Relaxed structures from a DFT study of interstitial Ti in HfZrO4 (P-1)

They can include metastable forms and reference structures, such as a clean host or a free molecule. Learned potentials proposed many of the starting structures, and made any amorphous part.

A periodic cell (Hf12O48TiZr12, charge +3, net moment 1 μB), relaxed in DD-RSH-CAM:
73
Lattice="-6.0065 5.1987 -5.2178 -6.0416 -5.2094 -5.2139 -3.3502 0.0228 10.493" pbc="T T T"
O -8.598 -0.87 -7.055
Zr -10.349 0.088 -6.705
Hf -7.45 -2.379 -6.348
O -9.115 1.792 -6.113
Hf -7.057 2.869 -6.066
O -10.947 -1.306 -5.293
O -6.371 -3.976 -5.174
O -11.346 1.246 -5.09
O -6.193 1.271 -5.077
O -8.104 -1.742 -4.426
O -8.057 3.457 -4.396
Hf -9.83 -2.825 -4.091
Hf -9.834 2.409 -4.103
Zr -12.053 -0.226 -3.664
Zr -6.948 -0.223 -3.669
O -8.613 0.881 -3.435
O -5.196 -1.465 -2.704
O -10.471 -1.343 -2.701
O -5.33 3.816 -2.661
O -5.859 -3.908 -2.51
O -5.759 1.287 -2.463
O -10.904 1.356 -2.468
O -2.467 -0.962 -1.796
O -12.764 -0.854 -1.771
O -7.598 -0.885 -1.823
O -7.651 4.299 -1.779
Zr -14.457 0.247 -1.518
Zr -9.354 0.21 -1.505
Zr -4.242 0.211 -1.469
Hf -6.456 -2.409 -1.055
Hf -6.475 2.771 -1.045
O -8.17 -3.474 -0.755
O -8.185 1.706 -0.752
O -3.075 1.715 -0.794
O -10.02 -1.254 -0.098
O -4.889 -1.272 -0.082
O -10.501 1.277 0.136
O -5.369 1.258 0.161
O -7.201 -1.687 0.818
O -7.21 3.483 0.824
O -12.3 -1.736 0.863
Hf -8.902 -2.763 1.106
Hf -8.925 2.431 1.105
Zr -11.138 -0.235 1.519
Zr -6.034 -0.196 1.563
Zr -0.914 -0.214 1.599
O -12.925 0.915 1.837
O -2.613 0.876 1.848
O -7.729 -4.281 1.851
O -7.826 0.895 1.901
O -9.617 -1.272 2.531
O -4.487 -1.341 2.525
Ti -12.234 2.539 2.643
O -9.511 3.923 2.586
O -10.052 -3.807 2.734
O -10.318 1.527 2.728
O -4.919 1.352 2.763
O -6.766 -0.859 3.507
Zr -8.421 0.213 3.748
Zr -3.33 0.239 3.73
Hf -5.55 -2.404 4.163
Hf -5.558 2.832 4.15
O -7.324 -3.425 4.465
O -7.29 1.755 4.49
O -9.192 -1.262 5.14
O -4.041 -1.238 5.159
O -8.991 4.01 5.263
O -4.434 1.313 5.356
Hf -8.3 -2.829 6.182
O -6.281 -1.777 6.176
Hf -7.93 2.382 6.428
Zr -5.029 -0.074 6.778
O -6.782 0.868 7.121

A periodic cell (Hf12O48TiZr12, charge +2), relaxed in DD-RSH-CAM:
73
Lattice="-6.0065 5.1987 -5.2178 -6.0416 -5.2094 -5.2139 -3.3502 0.0228 10.493" pbc="T T T"
O -8.545 -0.843 -6.996
Zr -10.296 0.214 -6.701
Hf -7.395 -2.375 -6.267
Hf -7.378 2.812 -6.282
O -9.079 1.745 -6.038
O -10.96 -1.247 -5.3
O -6.286 -3.904 -5.117
O -11.378 1.28 -5.074
O -6.255 1.303 -5.088
O -8.129 -1.702 -4.398
O -8.056 3.49 -4.431
Hf -9.834 -2.809 -4.106
Hf -4.797 -2.687 -4.109
Hf -9.822 2.417 -4.121
Hf -4.723 2.368 -4.091
Zr -12.05 -0.187 -3.676
Zr -6.97 -0.176 -3.667
O -8.661 0.914 -3.374
O -10.527 -1.35 -2.686
O -5.393 -1.305 -2.693
O -5.331 3.88 -2.695
O -5.817 -3.825 -2.478
O -10.964 1.355 -2.462
O -5.83 1.368 -2.457
O -7.693 -0.862 -1.79
O -2.527 -0.859 -1.809
O -7.639 4.325 -1.795
O -12.761 -0.81 -1.668
Zr -9.388 0.227 -1.485
Zr -4.244 0.237 -1.486
Hf -6.505 -2.362 -1.057
Hf -6.473 2.821 -1.043
O -8.211 -3.465 -0.772
O -3.07 1.753 -0.78
O -8.218 1.742 -0.744
O -10.051 -1.271 -0.057
O -4.919 -1.253 -0.099
Ti -12.946 -0.018 0.066
O -10.579 1.254 0.157
O -5.371 1.291 0.152
O -7.231 -1.709 0.821
O -12.348 -1.731 0.898
O -7.22 3.5 0.867
Hf -8.954 -2.782 1.092
Hf -8.925 2.406 1.11
Zr -6.047 -0.203 1.538
Zr -0.906 -0.184 1.546
Zr -11.002 -0.2 1.724
O -7.804 -4.321 1.824
O -12.935 0.87 1.789
O -2.604 0.897 1.834
O -7.755 0.899 1.863
O -4.461 -1.333 2.506
O -9.631 3.877 2.523
O -9.522 -1.353 2.601
O -10.192 -3.78 2.711
O -4.904 1.338 2.745
O -10.027 1.369 2.8
O -6.752 -0.853 3.45
Zr -8.73 -4.946 3.559
Zr -3.328 0.213 3.72
Zr -8.429 0.253 3.778
Hf -5.572 -2.346 4.146
Hf -5.506 2.726 4.16
O -7.324 -3.478 4.45
O -7.268 1.755 4.49
O -4.048 -1.266 5.132
O -9.165 -1.217 5.195
O -8.985 4.023 5.194
O -4.482 1.273 5.342
O -6.383 -1.708 6.045
Zr -5.228 -0.202 6.75
O -6.906 0.878 7.084

A periodic cell (Hf12O48TiZr12, charge +1, net moment 1 μB), relaxed in DD-RSH-CAM:
73
Lattice="-6.0065 5.1987 -5.2178 -6.0416 -5.2094 -5.2139 -3.3502 0.0228 10.493" pbc="T T T"
O -8.546 -0.852 -6.98
Zr -10.276 0.226 -6.703
Hf -7.385 -2.39 -6.274
Hf -7.365 2.82 -6.279
O -9.068 1.74 -6.006
O -10.961 -1.249 -5.301
O -6.328 -3.896 -5.12
O -11.376 1.283 -5.077
O -6.261 1.284 -5.082
O -8.136 -1.703 -4.395
O -8.068 3.496 -4.423
Hf -9.841 -2.804 -4.105
Hf -4.778 -2.732 -4.126
Hf -9.818 2.413 -4.115
Hf -4.721 2.363 -4.095
Zr -12.067 -0.194 -3.673
Zr -6.966 -0.194 -3.669
O -8.659 0.911 -3.366
O -10.525 -1.331 -2.68
O -5.393 -1.325 -2.697
O -5.324 3.885 -2.707
O -5.821 -3.842 -2.487
O -10.967 1.356 -2.456
O -5.829 1.365 -2.457
O -7.69 -0.864 -1.787
O -2.532 -0.866 -1.807
O -7.641 4.329 -1.804
O -12.835 -0.863 -1.737
Zr -9.391 0.228 -1.478
Zr -4.244 0.233 -1.487
Hf -6.5 -2.365 -1.058
Hf -6.474 2.83 -1.052
O -8.205 -3.465 -0.778
O -3.078 1.752 -0.78
O -8.207 1.74 -0.75
O -10.025 -1.275 -0.06
O -4.918 -1.254 -0.1
Ti -12.942 -0.016 0.092
O -10.551 1.281 0.166
O -5.375 1.291 0.152
O -7.229 -1.703 0.816
O -7.226 3.504 0.839
O -12.34 -1.768 0.922
Hf -8.965 -2.778 1.097
Hf -8.928 2.405 1.11
Zr -6.048 -0.2 1.538
Zr -0.897 -0.182 1.533
Zr -11.021 -0.192 1.725
O -7.794 -4.305 1.805
O -2.611 0.899 1.83
O -12.864 0.935 1.86
O -7.752 0.903 1.861
O -4.463 -1.327 2.506
O -9.646 3.869 2.507
O -9.51 -1.359 2.609
O -10.197 -3.781 2.701
O -4.909 1.361 2.749
O -10.011 1.375 2.814
O -6.75 -0.848 3.443
Zr -8.696 -4.962 3.559
Zr -3.333 0.23 3.716
Zr -8.439 0.245 3.782
Hf -5.575 -2.341 4.152
Hf -5.529 2.773 4.175
O -7.328 -3.453 4.448
O -7.27 1.741 4.498
O -4.043 -1.254 5.124
O -9.166 -1.225 5.197
O -9.027 3.986 5.175
O -4.482 1.279 5.337
O -6.383 -1.69 6.036
Zr -5.216 -0.193 6.75
O -6.911 0.868 7.09

A periodic cell (Hf12O48TiZr12, net moment 2 μB), relaxed in DD-RSH-CAM:
73
Lattice="-6.0065 5.1987 -5.2178 -6.0416 -5.2094 -5.2139 -3.3502 0.0228 10.493" pbc="T T T"
O -8.548 -0.897 -7.039
Zr -10.254 0.199 -6.713
Hf -7.357 -2.386 -6.287
Hf -7.375 2.813 -6.331
O -9.12 1.746 -6.031
O -10.928 -1.276 -5.32
O -6.399 1.33 -5.183
O -6.28 -3.969 -5.087
O -11.385 1.266 -5.065
O -8.076 -1.711 -4.431
O -8.134 3.51 -4.431
Hf -9.802 -2.796 -4.11
Hf -9.818 2.385 -4.12
Zr -12.053 -0.231 -3.673
Zr -6.868 -0.181 -3.715
O -8.62 0.903 -3.394
O -5.266 -1.318 -2.768
O -10.473 -1.349 -2.714
O -5.383 3.863 -2.704
O -5.827 -3.848 -2.463
O -10.927 1.341 -2.47
O -5.803 1.351 -2.473
O -12.781 -0.923 -1.788
O -7.621 -0.888 -1.822
O -2.515 -0.838 -1.8
O -7.674 4.308 -1.805
Zr -14.475 0.199 -1.456
Zr -9.34 0.211 -1.52
Zr -4.219 0.236 -1.484
Hf -6.459 -2.372 -1.064
Hf -6.471 2.826 -1.063
O -8.145 -3.481 -0.752
O -8.168 1.715 -0.781
O -3.022 1.73 -0.773
O -10.055 -1.27 -0.111
O -4.916 -1.245 -0.101
O -10.49 1.255 0.099
O -5.335 1.285 0.158
O -12.402 -1.722 0.809
O -7.209 -1.686 0.839
O -7.212 3.505 0.795
Hf -8.899 -2.81 1.12
Hf -8.954 2.42 1.079
Zr -11.217 -0.228 1.508
Zr -0.938 -0.226 1.531
Zr -6.027 -0.18 1.562
O -7.744 0.924 1.807
O -7.732 -4.312 1.868
O -12.934 0.798 1.858
O -2.615 0.912 1.861
O -9.653 -1.346 2.481
O -4.508 -1.337 2.526
O -9.483 3.838 2.575
O -10.195 1.419 2.656
O -9.998 -3.83 2.814
O -4.923 1.344 2.779
Zr -8.669 0.245 3.546
O -6.815 -0.851 3.556
Zr -3.34 0.239 3.749
Hf -5.561 -2.423 4.173
Hf -5.565 2.808 4.182
O -7.287 -3.509 4.486
O -7.274 1.629 4.53
O -9.059 -1.283 5.149
O -3.988 -1.281 5.123
O -9.15 3.95 5.17
O -4.379 1.318 5.386
Ti -7.235 -0.183 5.527
O -6.284 -1.856 6.14
Hf -8.123 2.431 6.343
Hf -8.075 -2.899 6.385
Zr -5.013 -0.163 6.867
O -6.793 0.979 7.111

A periodic cell (Hf12O48TiZr12, charge +2, net moment 2 μB), relaxed in DD-RSH-CAM:
73
Lattice="-6.0065 5.1987 -5.2178 -6.0416 -5.2094 -5.2139 -3.3502 0.0228 10.493" pbc="T T T"
O -8.538 -0.865 -7.016
Zr -10.281 0.236 -6.69
Hf -7.422 -2.364 -6.292
Hf -7.39 2.8 -6.301
O -9.079 1.705 -5.973
O -10.959 -1.27 -5.337
O -6.167 -4.039 -5.081
O -6.27 1.221 -5.073
O -11.394 1.264 -5.045
O -8.146 -1.718 -4.407
O -8.103 3.48 -4.428
Hf -9.862 -2.819 -4.087
Hf -4.761 -2.686 -4.097
Hf -4.735 2.269 -4.1
Hf -9.839 2.401 -4.096
Zr -7.002 -0.215 -3.667
Zr -12.053 -0.185 -3.646
O -8.658 0.915 -3.336
O -5.193 4.03 -2.943
O -10.56 -1.338 -2.68
O -5.403 -1.271 -2.694
O -5.791 -3.797 -2.461
O -10.964 1.338 -2.434
O -5.812 1.429 -2.441
O -7.715 -0.888 -1.793
O -2.546 -0.896 -1.823
O -7.594 4.312 -1.799
O -12.87 -0.833 -1.61
Zr -9.389 0.232 -1.462
Zr -4.239 0.219 -1.468
Hf -6.506 -2.366 -1.055
Hf -6.501 2.8 -0.993
O -8.207 -3.483 -0.763
O -8.171 1.715 -0.71
O -3.04 1.706 -0.741
O -10.065 -1.263 -0.06
O -4.924 -1.273 -0.091
O -10.465 1.283 0.196
O -5.366 1.274 0.17
Ti -13.533 -0.171 0.461
O -7.254 -1.684 0.803
O -12.357 -1.73 0.912
O -7.215 3.512 0.883
Hf -8.968 -2.764 1.074
Hf -8.918 2.398 1.14
Zr -0.98 -0.217 1.531
Zr -6.047 -0.223 1.564
Zr -11.02 -0.174 1.653
O -7.776 -4.271 1.827
O -7.732 0.91 1.903
O -2.622 0.905 1.861
O -12.811 0.97 1.897
O -4.47 -1.338 2.519
O -9.646 3.895 2.474
O -9.553 -1.326 2.567
O -10.17 -3.778 2.716
O -10.021 1.362 2.807
O -4.919 1.352 2.778
O -6.792 -0.933 3.433
Zr -8.686 -4.96 3.497
Zr -3.359 0.221 3.742
Zr -8.444 0.214 3.775
Hf -5.609 -2.406 4.183
Hf -5.582 2.806 4.18
O -7.262 1.68 4.537
O -7.277 -3.594 4.567
O -4.052 -1.27 5.117
O -9.109 3.88 5.066
O -9.179 -1.29 5.176
O -4.487 1.285 5.353
O -6.39 -1.672 6.031
Zr -5.215 -0.197 6.729
O -6.891 0.874 7.127

A periodic cell (Hf12O48TiZr12), relaxed in DD-RSH-CAM:
73
Lattice="-6.0065 5.1987 -5.2178 -6.0416 -5.2094 -5.2139 -3.3502 0.0228 10.493" pbc="T T T"
O -8.544 -0.85 -7.017
Zr -10.268 0.262 -6.692
Hf -7.401 -2.349 -6.335
Hf -7.368 2.813 -6.312
O -9.062 1.708 -5.951
O -10.952 -1.26 -5.346
O -6.12 -4.039 -5.088
O -6.274 1.209 -5.097
O -11.386 1.28 -5.05
O -8.136 -1.702 -4.422
O -8.111 3.494 -4.433
Hf -9.848 -2.805 -4.1
Hf -9.823 2.41 -4.101
Zr -6.977 -0.21 -3.685
Zr -12.072 -0.174 -3.649
O -8.64 0.925 -3.343
O -5.168 4.034 -2.938
O -10.54 -1.313 -2.705
O -5.402 -1.268 -2.701
O -5.808 -3.801 -2.451
O -5.8 1.442 -2.459
O -10.952 1.355 -2.448
O -7.707 -0.88 -1.808
O -2.553 -0.898 -1.829
O -7.586 4.32 -1.81
O -12.868 -0.857 -1.672
Zr -9.387 0.241 -1.47
Zr -4.229 0.227 -1.495
Hf -6.5 -2.356 -1.068
Hf -6.486 2.816 -1.019
O -8.196 -3.473 -0.771
O -3.033 1.716 -0.76
O -8.143 1.716 -0.727
O -10.035 -1.259 -0.106
O -4.919 -1.262 -0.103
O -10.424 1.325 0.163
O -5.354 1.285 0.157
Ti -13.584 -0.167 0.549
O -7.248 -1.667 0.792
O -12.323 -1.813 0.932
O -7.209 3.523 0.855
Hf -8.982 -2.748 1.091
Hf -8.919 2.406 1.138
Zr -0.932 -0.216 1.51
Zr -11.121 -0.155 1.592
Zr -6.04 -0.212 1.554
O -7.753 -4.237 1.814
O -2.604 0.927 1.845
O -7.718 0.92 1.877
O -12.798 1.084 1.964
O -4.459 -1.319 2.503
O -9.658 3.887 2.462
O -9.53 -1.337 2.565
O -10.198 -3.766 2.706
O -10 1.393 2.8
O -4.905 1.373 2.765
O -6.782 -0.909 3.412
Zr -8.65 -4.954 3.552
Zr -8.477 0.215 3.739
Zr -3.342 0.245 3.723
Hf -5.596 -2.388 4.18
Hf -5.591 2.844 4.178
O -7.268 1.688 4.493
O -7.24 -3.55 4.563
O -4.017 -1.242 5.102
O -9.131 3.864 5.079
O -9.179 -1.274 5.156
O -4.47 1.292 5.339
O -6.359 -1.635 6.008
Hf -8.049 2.313 6.346
Hf -8.07 -2.677 6.371
Zr -5.176 -0.174 6.732
O -6.894 0.846 7.106

A periodic cell (Hf12O48TiZr12, charge +1, net moment 3 μB), relaxed in DD-RSH-CAM:
73
Lattice="-6.0065 5.1987 -5.2178 -6.0416 -5.2094 -5.2139 -3.3502 0.0228 10.493" pbc="T T T"
O -8.528 -0.812 -7.008
Zr -10.251 0.242 -6.697
Hf -7.415 -2.363 -6.31
Hf -7.365 2.831 -6.289
O -9.066 1.746 -5.993
O -10.946 -1.24 -5.326
O -6.406 -3.871 -5.178
O -11.374 1.289 -5.054
O -6.27 1.261 -5.08
O -8.16 -1.683 -4.422
O -8.074 3.507 -4.428
Hf -9.854 -2.802 -4.111
Hf -4.797 -2.76 -4.14
Hf -4.72 2.28 -4.092
Hf -9.806 2.423 -4.107
Zr -6.979 -0.213 -3.676
Zr -12.052 -0.168 -3.647
O -8.651 0.925 -3.351
O -5.249 3.932 -2.821
O -10.552 -1.328 -2.686
O -5.405 -1.318 -2.699
O -5.813 -3.833 -2.49
O -5.815 1.383 -2.454
O -10.958 1.352 -2.429
O -7.703 -0.883 -1.802
O -2.524 -0.87 -1.821
O -7.61 4.331 -1.826
O -12.859 -0.838 -1.639
Zr -4.24 0.22 -1.484
Zr -9.366 0.253 -1.463
Hf -6.495 -2.363 -1.061
Hf -6.456 2.846 -1.056
O -8.189 -3.482 -0.769
O -3.099 1.767 -0.807
O -8.138 1.743 -0.742
O -10.033 -1.261 -0.079
O -4.914 -1.258 -0.1
O -10.412 1.324 0.181
O -5.369 1.287 0.158
Ti -13.297 -0.215 0.361
O -7.241 -1.679 0.794
O -7.199 3.547 0.842
O -12.322 -1.831 0.943
Hf -8.971 -2.761 1.072
Hf -8.88 2.422 1.122
Zr -6.04 -0.209 1.548
Zr -0.896 -0.164 1.506
Zr -10.987 -0.136 1.665
O -7.771 -4.253 1.847
O -2.613 0.918 1.827
O -7.723 0.914 1.88
O -12.821 0.953 1.88
O -4.461 -1.329 2.509
O -9.626 3.909 2.482
O -9.51 -1.347 2.584
O -10.195 -3.778 2.669
O -9.987 1.403 2.814
O -4.912 1.361 2.756
O -6.772 -0.911 3.436
Zr -8.713 -4.915 3.541
Zr -3.335 0.228 3.707
Zr -8.445 0.226 3.774
Hf -5.594 -2.387 4.187
Hf -5.552 2.798 4.175
O -7.27 1.709 4.507
O -7.311 -3.582 4.554
O -4.049 -1.254 5.11
O -9.077 3.975 5.123
O -9.174 -1.24 5.184
O -4.473 1.28 5.326
O -6.39 -1.709 6.034
Zr -5.211 -0.208 6.718
O -6.917 0.823 7.086

A periodic cell (Hf12O48TiZr12, charge +3, atomic moments summing to 0.9 μB), relaxed in r2SCAN:
73
Lattice="-6.0065 5.1987 -5.2178 -6.0416 -5.2094 -5.2139 -3.3502 0.0228 10.493" pbc="T T T"
O -8.546 -0.893 -6.986
Zr -10.266 0.228 -6.728
Hf -7.399 -2.436 -6.279
Hf -7.344 2.775 -6.282
O -9.074 1.762 -6.029
O -10.95 -1.26 -5.298
O -6.303 -3.939 -5.089
O -11.38 1.313 -5.112
O -6.24 1.256 -5.122
O -8.126 -1.763 -4.389
O -8.075 3.461 -4.396
Hf -9.857 -2.791 -4.118
Hf -9.804 2.435 -4.131
Zr -6.93 -0.234 -3.688
Zr -11.96 -0.092 -3.693
O -8.654 0.883 -3.437
O -5.32 -1.357 -2.711
O -10.425 -1.311 -2.659
O -5.339 3.838 -2.7
O -5.862 -3.845 -2.483
O -10.967 1.404 -2.515
O -5.808 1.361 -2.494
O -2.411 -0.86 -1.816
O -7.617 -0.835 -1.761
O -12.721 -0.875 -1.709
O -7.628 4.353 -1.709
Zr -9.357 0.222 -1.555
Zr -4.236 0.201 -1.519
Zr -14.537 0.256 -1.424
Hf -6.47 -2.376 -1.082
Hf -6.433 2.801 -1.083
Hf -11.359 -2.356 -0.877
O -8.214 -3.416 -0.779
O -3.077 1.735 -0.805
O -8.222 1.786 -0.799
O -4.882 -1.257 -0.104
O -9.929 -1.228 0.007
O -10.639 1.224 0.047
O -5.392 1.286 0.105
O -12.326 -1.789 0.873
O -7.183 -1.74 0.863
Hf -9.214 2.344 0.905
O -7.146 3.401 0.925
Hf -8.868 -2.826 1.168
Zr -6.012 -0.206 1.516
Zr -0.906 -0.198 1.542
Zr -11.202 -0.227 1.616
O -7.742 -4.362 1.836
O -12.936 0.842 1.826
O -7.817 0.948 1.813
O -2.7 0.866 1.82
O -4.477 -1.298 2.517
O -9.58 -1.384 2.586
O -9.288 3.703 2.597
O -10.137 1.327 2.726
O -5.099 1.48 2.73
Ti -7.383 2.688 2.674
O -10.067 -3.883 2.779
O -6.802 -0.809 3.458
Zr -3.327 0.237 3.713
Zr -8.592 0.107 3.763
Hf -5.675 -2.346 4.114
O -7.365 -3.41 4.428
O -7.332 1.808 4.372
O -4.059 -1.261 5.127
O -9.167 -1.292 5.192
O -9.107 3.946 5.195
O -4.436 1.294 5.386
O -6.313 -1.768 6.076
Hf -8.065 -2.799 6.383
Hf -8.07 2.431 6.377
Zr -5.183 -0.189 6.786
O -6.88 0.863 6.995
